Relaxed point defects in HfPtSi (Pnma)

Each is one defect in a periodic cell, named by the atoms that it adds and removes. Nearby atoms may have rearranged, and its site needn't be the most stable one. Unless it was free, the lattice is the bulk crystal's, which may come from another functional.

One Hf vacancy (Hf15Pt16Si16), relaxed in r2SCAN:
47
Lattice="-6.5645 0 7.5248 -6.5645 0 -7.5248 6.5645 -7.774 0" pbc="T T T"
Si -1.561 -6.802 -6.596
Hf -3.46 -4.853 -6.22
Hf -6.716 -0.98 -5.081
Si -4.832 -2.933 -4.693
Si 1.706 -6.802 -4.564
Pt -2.321 -2.923 -4.271
Pt -2.244 -6.802 -4.216
Pt -4.227 -4.869 -3.273
Pt -4.252 -0.997 -3.269
Si -1.653 -4.9 -2.823
Si -1.734 -0.979 -2.849
Si -8.218 -0.93 -2.823
Hf -6.406 -2.92 -2.448
Hf 0.158 -2.91 -2.448
Hf -3.09 -6.802 -1.333
Hf 3.428 -6.802 -1.349
Hf -3.133 -2.916 -1.339
Si 1.479 -4.913 -0.978
Si -5.085 -0.918 -0.978
Si -5.011 -4.87 -0.922
Pt -7.546 -4.869 -0.494
Pt -0.974 -4.815 -0.498
Pt -7.538 -1.015 -0.498
Pt -0.982 -0.961 -0.494
Pt -5.598 -6.802 0.518
Pt 0.994 -6.802 0.508
Pt -5.579 -2.912 0.475
Pt 0.986 -2.919 0.475
Si -1.511 -6.802 0.901
Si -8.115 -2.912 0.925
Si -1.551 -2.919 0.925
Hf -3.444 -4.89 1.338
Hf -3.46 -0.978 1.305
Hf -10.009 -0.941 1.338
Hf -6.716 -4.85 2.443
Hf -0.162 -4.86 2.433
Hf -6.727 -0.971 2.433
Si 1.736 -6.802 2.845
Si -4.832 -2.898 2.832
Pt -2.323 -6.802 3.265
Pt -2.321 -2.908 3.254
Pt -4.252 -4.834 4.255
Pt -4.227 -0.961 4.251
Si -1.734 -4.851 4.676
Hf 0.165 -6.802 5.092
Hf -3.133 -2.914 6.185
Si -5.011 -0.96 6.602
